Relaxed structures: Ti3Cu on amorphous ZrO2

The learned potential PET-MAD made the oxide and the electrode by melting and quenching. DFT then relaxed the atoms toward forces of 0.1 eV/Å.

A periodic stack of oxide and electrode (Cu19O84Ti56Zr42), relaxed in r2SCAN:
201
Lattice="10.5 0 0 0 10.5 0 0 0 24.8544" pbc="T T T"
Zr 1.777 2.591 0.09
O 0.25 9.444 0.065
Zr 9.388 0.49 0.31
Zr 1.714 8.193 0.286
Zr 7.16 2.973 0.628
O 3.135 4.071 0.697
Zr 9.576 5.595 0.663
O 5.499 9.624 0.935
O 2.936 1.142 0.99
O 0.534 4.018 1.192
O 0.762 6.592 1.159
O 3.46 6.575 1.177
O 6.218 7.094 1.286
O 0.41 1.479 1.537
O 5.645 1.737 1.547
O 8.149 9.407 1.491
O 5.721 4.387 1.644
O 2.764 9.054 1.781
O 8.283 1.536 1.884
O 8.446 4.265 1.855
Zr 2.084 5.23 2.138
Zr 4.585 8.089 2.142
O 8.821 6.739 2.249
Zr 6.681 0.083 2.438
Zr 1.9 0.33 2.632
Zr 6.991 5.868 2.829
Zr 9.928 2.763 2.854
Zr 5.068 3.05 3.193
O 0.353 9.401 3.175
Zr 9.133 8.438 3.346
O 3.377 1.71 3.496
O 3.506 4.382 3.566
O 5.168 6.759 3.585
O 5.344 9.401 3.575
O 0.789 4.23 3.693
O 2.039 6.636 3.899
O 6.022 1.395 4.022
O 0.795 1.661 4.045
O 6.528 4.237 4.09
O 7.942 9.949 4.1
O 2.665 9.951 4.283
O 7.62 7.166 4.433
O 8.894 2.254 4.608
Zr 2.339 2.984 4.885
O 10.174 7.481 5.003
Zr 3.775 6.087 5.084
Zr 4.131 0.465 5.211
Zr 1.545 8.536 5.192
Zr 0.607 5.593 5.329
Zr 7.459 1.012 5.425
Zr 6.046 8.122 5.389
O 3.891 8.101 5.559
O 4.313 2.574 5.658
O 9.122 5.161 5.838
O 2.549 4.75 5.988
O 5.668 5.982 5.998
Zr 10.396 1.534 6.089
O 5.923 10.175 6.076
Zr 7.206 4.507 6.158
O 2.146 1.416 6.262
O 0.39 9.952 6.277
O 0.61 3.455 6.358
O 6.74 2.545 6.63
Ti 8.896 7.034 6.685
O 8.703 0.627 6.997
Ti 3.492 8.101 7.507
Ti 1.993 10.379 7.521
Ti 5.006 2.394 7.61
Ti 9.91 4.461 7.77
Cu 0.869 7.037 7.761
Ti 2.746 5.276 7.905
Ti 5.344 6.245 7.918
Ti 9.685 9.65 7.933
Ti 1.862 2.677 8.017
Ti 5.697 10.032 8.034
Cu 7.201 7.918 8.228
Ti 8.005 2.164 8.289
Ti 7.433 4.909 9.021
Ti 9.389 7.056 9.488
Ti 0.725 0.854 9.57
Ti 1.55 8.66 9.598
Ti 3.584 0.51 9.747
Ti 4.765 3.989 9.679
Cu 1.034 5.209 9.796
Cu 4.871 8.605 9.817
Cu 10.024 3.123 9.856
Ti 6.103 1.383 10.129
Cu 8.867 0.923 10.348
Ti 3.638 6.449 10.286
Ti 7.832 9.341 10.319
Ti 2.236 3.026 10.597
Ti 6.634 6.88 10.731
Ti 8.976 5.256 11.065
Ti 7.972 2.844 11.693
Cu 2.974 8.636 11.677
Cu 2.176 0.611 11.815
Ti 0.8 6.779 11.85
Ti 0.139 9.456 11.816
Ti 5.426 9.714 12.037
Cu 10.394 1.519 12.143
Cu 0.275 3.873 12.104
Ti 5.938 4.737 12.08
Ti 3.077 4.751 12.296
Ti 4.462 2.022 12.428
Ti 8.626 7.715 12.482
Cu 4.879 7.178 12.654
Ti 8.096 0.153 12.897
Ti 8.422 5.025 13.522
Ti 1.858 2.322 13.825
Ti 2.744 7.136 13.904
Cu 6.689 8.316 13.915
Ti 3.106 10.133 13.867
Ti 0.925 5.17 14.044
Ti 6.504 3.172 14.208
Ti 9.189 2.479 14.301
Ti 0.096 7.896 14.409
Ti 0.344 0.141 14.567
Ti 5.808 0.22 14.574
Ti 3.634 4.498 14.709
Ti 5.966 5.889 14.762
Cu 4.194 1.997 15.203
Cu 4.644 8.501 15.205
Cu 8.357 6.791 15.263
Ti 8.46 9.401 15.514
Cu 2.099 8.682 15.877
Cu 10.113 4.676 15.993
Cu 1.527 6.257 16.279
Ti 2.443 0.747 16.415
Ti 7.423 1.387 16.374
Cu 3.929 6.513 16.356
Ti 7.844 4.063 16.493
Ti 1.912 3.566 16.607
Ti 5.081 3.903 16.719
Ti 10.217 1.828 16.85
Ti 6.497 7.668 16.881
Ti 9.831 7.275 17.173
Ti 5.22 10.159 17.264
Ti 0.224 9.733 17.393
O 3.409 0.253 18.169
O 6.653 0.865 18.193
Ti 8.058 9.688 18.226
O 3.721 7.335 18.272
O 1.81 3.819 18.539
O 8.312 4.042 18.543
O 4.672 4.609 18.561
O 6.579 6.946 18.653
O 10.242 2.311 18.823
Zr 10.326 4.553 18.821
O 9.662 6.509 18.936
Zr 2.912 5.626 18.983
Zr 1.707 1.531 19.106
Zr 6.552 4.903 19.143
O 1.172 9.797 19.199
Zr 8.231 1.944 19.416
Zr 3.13 8.862 19.433
O 5.149 9.57 19.484
O 3.476 2.301 19.826
Zr 5.201 1.171 19.888
Zr 10.426 8.184 19.976
O 8.312 8.853 20.003
O 6.426 3.027 20.162
O 1.755 7.181 20.215
Zr 6.359 7.94 20.375
O 6.959 0.527 20.807
O 0.049 4.322 20.9
O 4.422 7.592 20.916
O 2.725 4.899 20.973
O 6.798 5.937 21.009
O 9.167 1.554 21.329
O 1.411 1.738 21.3
O 2.934 9.711 21.362
O 9.932 6.869 21.644
O 10.433 9.58 21.727
O 4.855 1.869 21.79
Zr 3.084 3.011 21.768
Zr 8.408 10.102 21.786
O 8.16 3.978 22.068
Zr 1.152 5.724 22.053
O 7.342 8.157 22.293
Zr 6.24 3.294 22.403
Zr 1.491 0.099 22.531
Zr 9.96 3.01 22.501
Zr 8.305 6.077 22.494
Zr 3.893 8.283 22.706
O 4.489 4.247 22.97
O 1.51 3.786 23.105
O 2.192 7.094 23.336
O 5.317 9.671 23.282
O 3.007 1.675 23.452
O 9.964 5.126 23.531
O 0.368 1.382 23.765
O 5.183 7.099 23.821
O 8.094 10.146 23.82
O 2.798 9.602 23.948
O 6.104 1.966 23.97
O 6.739 4.58 24.147
O 8.772 2.458 24.339
O 8.306 6.921 24.396
Zr 6.866 8.438 24.441
Zr 4.54 0.669 24.469
Zr 4.806 5.293 24.77

A periodic stack of oxide and electrode (Cu19O84Ti56Zr42), relaxed in r2SCAN:
201
Lattice="10.5 0 0 0 10.5 0 0 0 25.6517" pbc="T T T"
Zr 4.464 10.196 0.245
Zr 8.219 1.585 0.292
Zr 3.896 3.072 0.722
O 7.418 10.242 0.732
O 7.71 3.577 0.882
O 10.379 4.681 0.918
O 6.397 6.389 1.085
Zr 9.934 6.626 1.133
O 5.337 8.666 1.218
O 2.627 9.935 1.17
O 9.996 2.144 1.279
O 2.104 2.306 1.312
O 8.467 8.101 1.531
O 2.995 7.073 1.577
O 4.928 1.29 1.703
O 0.247 10.215 1.976
O 4.245 4.582 2.055
Zr 4.781 6.913 2.287
Zr 8.686 9.848 2.448
Zr 9.051 3.649 2.518
O 7.939 1.446 2.561
Zr 2.077 8.584 2.595
O 0.449 7.384 2.773
O 9.006 5.701 2.889
Zr 1.251 1.448 2.985
Zr 6.011 0.997 3.438
O 0.34 3.284 3.446
O 6.955 9.7 3.628
O 3.867 8.265 3.681
O 2.93 2.475 3.953
Zr 4.287 4.126 3.993
O 5.883 2.957 4.12
O 1.998 10.076 4.059
O 5.253 5.967 4.171
O 9.481 9.126 4.33
Zr 9.72 6.892 4.383
O 8.444 3.516 4.529
O 0.202 1.247 4.878
O 4.547 0.496 4.983
O 7.856 7.276 5.169
O 0.102 5.344 5.427
O 1.087 7.828 5.362
O 7.075 0.97 5.539
Zr 10.293 3.213 5.466
Zr 3.59 9.248 5.504
Zr 7.738 9.403 5.625
O 3.153 4.545 5.704
Zr 0.528 9.847 5.799
Zr 7.064 2.957 5.985
Zr 6.018 6.801 6.037
Zr 3.056 2.067 6.054
O 5.749 8.908 6.212
Zr 1.802 6.147 6.343
O 2.257 0.245 6.483
O 3.842 6.973 6.48
O 4.993 2.705 6.631
O 9.279 10.096 6.745
O 1.29 2.955 6.83
O 6.427 4.885 6.766
Ti 5.527 0.489 6.882
O 8.873 3.015 7.022
Ti 4.377 4.728 7.263
Ti 3.099 10.458 8.281
Ti 3.637 7.525 8.384
Ti 6.235 8.846 8.409
Cu 1.326 8.562 8.496
Ti 4.529 2.354 8.631
Ti 8.904 9.935 8.606
Ti 1.699 3.139 8.704
Ti 6.986 4.843 8.682
Ti 9.133 2.383 8.81
Cu 7.994 7.242 8.803
Cu 9.605 5.301 8.9
Cu 1.468 5.99 8.883
Cu 0.578 0.696 9.156
Ti 6.774 0.967 9.721
Ti 3.675 4.842 9.849
Ti 5.509 6.771 10.18
Ti 10.153 7.654 10.17
Ti 4.538 9.548 10.464
Cu 8.374 3.467 10.772
Ti 1.872 9.935 10.787
Ti 3.259 1.986 10.941
Ti 5.798 3.434 10.944
Ti 7.326 9.015 10.947
Ti 0.326 4.886 11.006
Ti 7.937 5.915 11.031
Ti 2.449 7.166 11.011
Cu 9.458 10.451 11.065
Ti 0.428 2.056 11.425
Cu 2.572 4.366 11.961
Ti 5.534 0.749 12.367
Ti 8.002 1.547 12.503
Ti 0.336 8.957 12.527
Ti 4.499 5.827 12.76
Ti 9.472 6.676 12.941
Cu 6.788 6.972 12.884
Cu 3.03 8.618 12.895
Cu 5.352 8.742 12.874
Ti 9.453 3.743 13.09
Ti 2.633 0.659 13.293
Ti 6.841 4.272 13.306
Ti 4.394 3.002 13.394
Ti 8.057 9.334 13.435
Ti 1.679 6.424 13.723
Ti 10.366 0.681 13.844
Ti 1.505 3.082 13.864
Cu 4.516 10.289 14.758
Ti 1.544 9.053 15.047
Ti 4.02 7.623 15.058
Ti 6.423 1.883 15.216
Cu 2.824 4.871 15.222
Ti 10.158 5.335 15.242
Ti 7.422 6.462 15.237
Cu 6.416 8.766 15.242
Cu 9.587 2.518 15.291
Ti 5.2 4.551 15.491
Ti 9.588 8.058 15.468
Ti 3.525 2.115 15.831
Cu 7.758 4.101 15.774
Ti 8.407 0.119 15.977
Cu 1.236 1.086 15.971
Ti 1.096 3.693 16.662
Ti 1.789 6.76 16.792
Cu 5.797 10.275 17.016
Cu 5.249 6.984 17.117
Ti 3.288 9.997 17.266
Ti 0.002 9.882 17.437
Ti 9.266 6.051 17.515
Ti 7.524 8.141 17.533
Ti 8.829 2.98 17.626
Ti 3.697 4.658 17.848
Ti 5.172 2.135 17.973
Ti 6.755 5.17 18.202
Ti 2.466 2.139 18.362
O 0.477 3.019 18.523
O 2.5 6.361 18.622
Zr 7.556 0.186 19.047
O 5.3 3.963 18.982
O 2.893 9.537 19.087
O 10.13 6.352 19.245
O 0.063 0.012 19.32
O 8.607 2.001 19.32
O 7.908 8.716 19.33
Zr 1.093 4.952 19.476
Zr 3.897 7.568 19.614
O 5.947 1.459 19.805
Zr 4.103 0.344 20.246
Zr 7.117 3.198 20.215
Zr 10.391 2.051 20.326
O 2.426 1.925 20.398
O 7.357 5.25 20.443
Zr 8.498 7.033 20.391
Zr 3.807 3.651 20.6
O 4.658 6.021 20.599
O 10.349 3.953 20.928
O 4.909 9.005 20.919
Zr 0.864 9.462 20.905
O 2.192 7.823 21.026
O 2.277 4.83 21.194
O 9.81 8.353 21.42
O 7.709 10.483 21.55
O 5.618 3.676 21.68
O 6.881 7.555 21.682
O 8.541 2.44 21.783
O 2.652 10.164 21.791
O 0.154 0.781 21.888
Zr 5.956 5.891 22.248
O 4.929 0.871 22.299
O 9.19 6.095 22.336
Zr 6.329 9.402 22.436
O 3.437 3.076 22.782
Zr 9.295 4.112 22.757
Zr 2.7 8.112 22.97
Zr 8.941 0.702 23.069
O 3.927 6.438 23.089
Zr 2.889 1.106 23.19
Zr 2.45 4.957 23.3
O 0.753 9.181 23.309
Zr 5.661 2.565 23.435
O 7.257 4.345 23.374
O 1.356 6.708 23.477
Zr 9.837 7.629 23.513
O 0.602 4.199 23.636
O 8.17 8.933 23.742
O 7.148 1.369 24.086
O 6.28 6.698 24.152
O 9.359 2.628 24.346
O 5.624 9.37 24.367
O 3.003 9.696 24.378
O 1.426 1.376 24.506
O 4.266 1.537 24.8
O 9.596 0.217 25
O 5.323 3.862 25.025
O 8.705 6.465 25.086
O 2.594 4.111 25.203
Zr 6.961 5.102 25.324
Zr 0.953 9.98 25.386
Zr 0.688 3.143 25.483
O 0.343 8.04 25.599
Zr 7.016 8.223 25.563

A periodic stack of oxide and electrode (Cu19O84Ti56Zr42), relaxed in r2SCAN:
201
Lattice="10.5 0 0 0 10.5 0 0 0 25.0896" pbc="T T T"
Zr 7.995 9.501 0.016
Zr 1.554 5.71 0.119
Zr 3.496 8.624 0.052
O 0.319 0.933 0.314
Zr 7.459 2.733 0.281
Zr 1.755 2.467 0.611
O 5.648 1.843 0.755
O 4.588 6.847 0.752
O 8.173 0.869 0.879
O 6.145 4.407 0.996
O 2.099 7.441 1.246
O 6.509 9.31 1.444
O 7.764 6.885 1.507
O 2.3 4.439 1.673
Zr 4.482 3.597 1.818
O 0.077 6.025 1.827
O 9.256 9.212 1.774
O 3.258 1.578 1.916
Zr 8.696 5.181 2.024
Zr 9.765 0.866 2.141
O 8.582 2.991 2.128
Zr 5.162 0.292 2.16
O 3.902 9.101 2.178
O 0.741 2.24 2.48
Zr 0.424 8.119 2.632
Zr 3.877 7.163 2.823
O 0.926 10.072 2.899
Zr 7.474 8.48 3.07
O 5.478 2.397 3.162
O 4.356 5.17 3.184
O 5.925 7.266 3.366
Zr 1.317 4.865 3.49
O 6.752 0.022 3.634
O 7.271 4.711 3.606
Zr 2.187 1.151 3.706
O 9.896 4.536 3.77
O 1.875 6.892 3.788
O 9.406 7.783 3.946
O 2.445 3.217 4.082
O 4.04 0.373 4.174
O 9.249 1.212 4.314
Zr 8.467 3.199 4.317
Zr 5.835 5.641 4.795
Zr 5.24 1.904 5.029
O 4.214 7.089 5.039
O 7.201 8.621 5.23
O 1.501 0.106 5.516
Zr 7.734 0.141 5.606
O 4.892 3.888 5.631
O 7.165 2.257 5.738
O 1.449 4.956 5.67
O 7.834 5.979 5.769
Ti 2.842 3.488 5.968
Ti 5.156 8.584 6.097
O 9.466 3.309 6.163
Zr 8.879 7.75 6.198
O 5.616 0.086 6.349
Zr 0.033 1.452 6.32
Zr 2.548 6.692 6.328
O 9.627 9.839 6.362
O 3.066 8.8 6.551
Zr 3.296 0.516 6.661
O 0.501 7.392 6.679
Ti 1.05 9.292 6.952
Ti 0.269 4.357 7.207
O 3.802 2.507 7.523
Ti 7.503 5.503 7.538
Ti 7.933 2.689 7.645
Ti 4.712 4.43 7.633
Cu 5.441 6.89 7.895
Ti 6.114 10.051 8.331
Ti 9.031 10.39 8.314
Ti 1.946 2.561 8.427
Ti 3.632 8.792 8.539
Ti 0.121 7.055 8.732
Cu 3.228 6.24 8.873
Cu 10.076 2.355 8.987
Ti 7.783 7.669 9.081
Ti 4.7 1.914 9.23
Ti 1.363 0.023 9.456
Ti 9.116 4.701 9.65
Ti 6.377 4.383 9.743
Ti 1.383 4.903 9.84
Ti 7.367 1.347 10.247
Cu 3.768 4.162 10.184
Ti 5.1 7.3 10.474
Ti 2.022 8.078 10.547
Ti 9.762 9.119 10.549
Ti 4.091 10.174 10.94
Ti 2.446 2.177 11.114
Ti 10.054 1.446 11.195
Ti 7.007 9.204 11.237
Ti 10.485 6.603 11.52
Ti 7.439 6.35 11.659
Cu 10.257 3.943 11.931
Ti 5.116 2.248 11.969
Ti 7.675 3.452 11.953
Ti 4.97 5.015 12.162
Cu 3.101 6.865 12.285
Ti 2.089 4.627 12.464
Ti 0.851 9.935 12.615
Cu 8.983 8.268 12.933
Cu 5.665 10.454 13.007
Ti 8.355 0.681 13.091
Cu 0.972 2.209 13.283
Ti 5.513 7.663 13.314
Cu 3.321 9.002 13.314
Ti 3.212 0.988 13.512
Cu 9.322 5.611 13.538
Ti 6.492 4.954 14.159
Ti 3.628 3.498 14.29
Ti 1.249 7.166 14.29
Ti 8.935 3.215 14.389
Cu 3.786 5.967 14.471
Cu 7.304 9.508 14.515
Ti 6.268 2.168 14.568
Cu 0.81 4.332 14.579
Ti 7.764 7.056 14.927
Cu 10.281 1.049 14.98
Ti 1.822 10.106 15.242
Ti 9.775 9.025 15.332
Ti 5.054 9.799 15.408
Cu 3.293 7.985 15.713
Cu 1.71 2.352 15.776
Cu 4.024 1.628 16.05
Ti 9.94 5.778 16.157
Ti 8.209 1.074 16.344
Cu 4.941 3.986 16.326
Ti 5.419 6.863 16.388
Ti 7.433 4.046 16.471
Ti 2.17 5.221 16.507
Ti 7.553 8.81 16.995
Ti 1.139 7.987 17.108
Ti 10.102 3.029 17.249
Ti 0.589 0.403 17.506
Ti 3.328 10.26 17.561
O 8.076 2.655 17.74
O 7.379 0.172 18.021
Zr 5.856 1.73 18.087
Ti 2.596 2.713 18.152
O 5.043 6.75 18.318
O 2.567 4.817 18.404
Zr 4.723 4.827 18.875
O 0.832 7.568 18.989
O 7.432 8.288 18.952
O 4.678 0.096 19.123
O 4.353 2.742 19.188
O 10.274 3.461 19.191
Zr 0.588 5.509 19.152
Zr 5.286 8.568 19.178
O 8.995 5.63 19.389
O 0.073 10.448 19.358
Zr 8.064 3.612 19.639
Zr 8.526 10.031 19.7
Zr 1.611 9.162 20.034
O 8.759 1.64 20.169
O 6.527 5.075 20.163
O 2.196 2.809 20.284
O 3.514 8.316 20.297
Zr 0.368 1.797 20.54
Zr 7.821 6.825 20.513
O 6.392 2.382 20.638
Zr 3.77 1.321 20.683
O 9.211 8.38 20.887
O 1.578 5.617 20.957
O 4.09 5.185 21.08
O 6.003 7.785 21.093
O 7.138 10.236 21.122
O 1.915 0.397 21.316
O 8.139 3.714 21.793
Zr 3.263 6.97 21.841
O 1.427 8.054 21.831
Zr 5.801 4.056 21.926
Zr 2.29 4.061 22.041
O 9.897 0.718 22.129
O 0.393 3.35 22.081
Zr 7.84 1.551 22.177
O 4.008 2.861 22.199
O 8.793 6.176 22.199
O 4.64 0.312 22.275
Zr 5.93 9.23 22.602
Zr 10.122 7.682 22.663
O 4.232 8.081 23.236
Zr 9.476 4.37 23.316
O 6.052 5.441 23.294
O 6.281 2.621 23.433
O 2.648 5.66 23.441
O 7.128 0.121 23.621
Zr 0.818 0.186 23.582
O 2.335 1.493 23.906
O 8.817 2.482 23.879
O 9.658 9.157 23.894
Zr 4.495 1.637 24.038
O 0.025 6.238 24.011
O 6.916 8.05 24.055
O 1.821 9.127 24.238
O 0.686 3.891 24.709
O 3.651 3.289 25.007
O 4.489 10.325 25.019
O 8.378 4.75 25.078
Zr 6.356 6.251 25.066

A periodic stack of oxide and electrode (Cu19O84Ti56Zr42), relaxed in r2SCAN:
201
Lattice="10.5 0 0 0 10.5 0 0 0 25.4859" pbc="T T T"
O 4.734 2.037 0.185
O 2.716 0.032 0.517
Zr 6.985 5.247 0.537
Zr 8.885 8.709 0.507
Zr 10.022 3.696 0.613
Zr 3.86 6.961 0.641
O 8.68 1.979 0.811
O 1.315 2.393 0.821
O 5.003 8.659 0.917
O 2.129 7.849 1.238
Zr 6.614 1.823 1.274
O 0.14 10.111 1.254
O 7.421 7.46 1.4
O 0.9 4.805 1.509
O 5.324 5.856 1.614
O 10.013 7.456 1.663
O 8.002 9.982 1.806
O 8.6 4.925 1.916
O 5.457 0.402 2.028
O 3.422 3.592 1.979
O 6.387 3.725 1.992
Zr 2 9.635 2.265
Zr 9.479 0.849 2.564
Zr 1.146 6.436 2.676
Zr 6.187 9.094 2.679
O 9.96 2.872 2.839
Zr 1.694 2.945 2.917
O 3.249 6.35 2.906
Zr 8.55 6.831 3.069
Zr 4.639 4.67 3.164
O 1.107 0.854 3.341
O 7.551 1.681 3.277
Zr 7.977 3.677 3.526
O 3.724 9.612 3.589
O 1.584 8.353 3.749
O 1.433 4.574 4.015
O 5.453 7.523 3.981
O 7.814 8.415 3.976
O 3.297 2.219 4.224
O 10.228 6.661 4.165
O 7.84 5.492 4.419
O 9.298 0.297 4.494
O 5.98 3.765 4.456
Zr 3.446 7.657 4.575
O 6.119 10.135 4.653
Zr 4.176 0.638 4.979
O 3.883 5.037 5.16
Zr 0.61 0.671 5.475
Zr 7.638 1.065 5.554
O 8.503 3.074 5.551
O 1.976 6.763 5.705
Zr 6.565 8.31 5.676
Zr 1.89 4.669 6.036
O 5.579 1.706 6.064
O 0.883 2.609 6.111
Zr 0.026 7.405 6.14
O 2.594 0.285 6.248
Zr 5.073 3.74 6.314
O 4.497 8.382 6.273
O 8.289 7.211 6.413
O 0.3 9.397 6.446
Zr 8.142 5.041 6.475
O 10.306 5.235 6.571
O 6.159 5.414 6.927
O 7.664 9.844 6.867
O 3.198 3.495 7.176
Ti 9.739 2.712 7.286
Ti 1.966 9.591 7.816
Ti 9.455 10.35 7.843
Ti 2.032 1.987 7.924
Ti 4.456 8.169 8.212
Ti 7.971 7.81 8.299
Cu 7.049 2.553 8.427
Cu 2.183 6.818 8.397
Ti 0.056 5.54 8.529
Ti 6.662 10.446 8.603
Ti 6.063 5.681 8.854
Ti 3.002 4.442 8.993
Cu 10.495 8.049 9.069
Cu 8.453 4.394 9.157
Cu 4.874 2.328 9.504
Ti 0.71 0.391 9.8
Ti 0.461 3.3 9.81
Ti 3.715 10.445 9.998
Ti 8.685 1.682 10.184
Cu 3.954 6.537 10.254
Ti 6.058 8.343 10.287
Ti 2.229 8.354 10.437
Ti 8.536 9.542 10.409
Ti 2.633 2.303 10.676
Ti 6.577 3.709 10.828
Ti 8.541 6.495 10.78
Ti 1.364 5.783 10.979
Ti 6.345 0.675 11.21
Cu 4.161 4.274 11.293
Cu 9.171 3.948 11.507
Cu 10.398 8.269 11.541
Cu 5.902 6.124 11.66
Cu 0.247 1.984 12.002
Ti 1.734 10.42 12.346
Ti 4.106 8.896 12.47
Cu 7.489 2.458 12.769
Cu 10.184 5.673 12.792
Ti 7.071 8.344 12.836
Ti 3.897 1.611 12.89
Ti 1.91 4.035 12.886
Ti 8.892 0.232 13.081
Ti 3.844 6.128 13.066
Ti 7.63 5.354 13.215
Ti 1.625 7.582 13.231
Ti 5.401 3.766 13.743
Ti 9.428 7.876 13.844
Ti 5.875 0.311 13.912
Ti 9.694 3.182 13.989
Ti 1.596 1.933 14.578
Cu 0.517 9.78 14.659
Cu 5.233 8.471 14.806
Ti 3.083 10.247 14.804
Ti 5.776 6.114 15.148
Ti 0.353 5.851 15.202
Ti 7.236 2.007 15.374
Ti 3.027 4.612 15.359
Ti 7.728 9.309 15.438
Ti 2.928 7.61 15.632
Ti 8.27 4.551 15.693
Ti 4.311 1.943 15.784
Ti 9.677 1.003 15.917
Cu 8.303 7.011 16.026
Cu 5.745 4.011 16.543
Ti 0.436 3.609 16.586
Ti 0.219 8.461 16.752
Ti 4.96 9.981 16.847
Ti 2.03 0.756 17.213
Cu 4.234 5.846 17.187
Ti 1.696 6.177 17.521
Ti 6.098 7.582 17.505
Ti 7.493 0.234 17.63
Ti 8.426 2.745 17.833
Ti 9.454 5.762 17.797
Cu 5.804 2.072 18.005
Ti 2.791 8.718 18.148
O 1 9.727 18.173
O 0.853 4.566 18.399
O 4.711 8.825 18.797
O 2.483 1.652 18.875
Zr 2.895 3.669 18.863
O 8.439 4.566 19.042
Zr 6.341 4.619 19.126
O 2.337 7.092 19.276
O 6.242 6.804 19.419
Zr 10.133 0.361 19.511
Zr 4.069 0.473 19.486
O 8.059 10.286 19.484
O 8.893 2.14 19.684
O 4.276 4.889 19.704
Zr 10.261 3.714 19.97
Zr 6.563 8.939 20.053
Zr 4.212 6.833 20.254
Zr 0.73 7.377 20.588
O 1.861 3.747 20.742
O 10.204 5.73 20.674
O 10.323 9.184 20.745
O 2.902 9.671 20.656
O 5.732 0.231 20.751
Zr 7.177 1.632 20.796
O 0.515 1.597 20.862
O 6.48 3.63 20.898
O 5.148 8.211 21.568
O 7.783 8.296 21.6
O 2.551 7.065 21.735
O 9.687 3.603 22.037
O 4.954 5.799 22.09
O 8.553 0.531 22.19
Zr 1.086 2.785 22.434
O 7.624 5.599 22.563
O 10.422 7.368 22.644
Zr 3.061 9.062 22.572
Zr 9.348 9.147 22.658
O 6.738 2.144 22.773
Zr 6.1 4.082 22.933
Zr 9.694 5.468 22.887
Zr 6.499 7.255 22.913
O 1.276 4.743 23.248
Zr 3.159 5.668 23.26
O 1.322 9.825 23.362
O 4.144 3.814 23.511
O 4.414 10.111 23.506
O 2.258 1.922 23.893
Zr 8.2 1.497 24.022
O 3.537 7.52 24.105
O 10.212 2.255 24.229
O 8.062 8.095 24.153
O 5.911 6.085 24.533
O 9.463 10.211 24.509
O 7.037 3.542 24.846
Zr 0.938 0.589 24.91
O 9.267 5.097 24.852
O 6.756 0.525 25.073
Zr 3.171 3.169 25.344
O 3.101 5.242 25.306
Zr 4.703 10.459 25.391
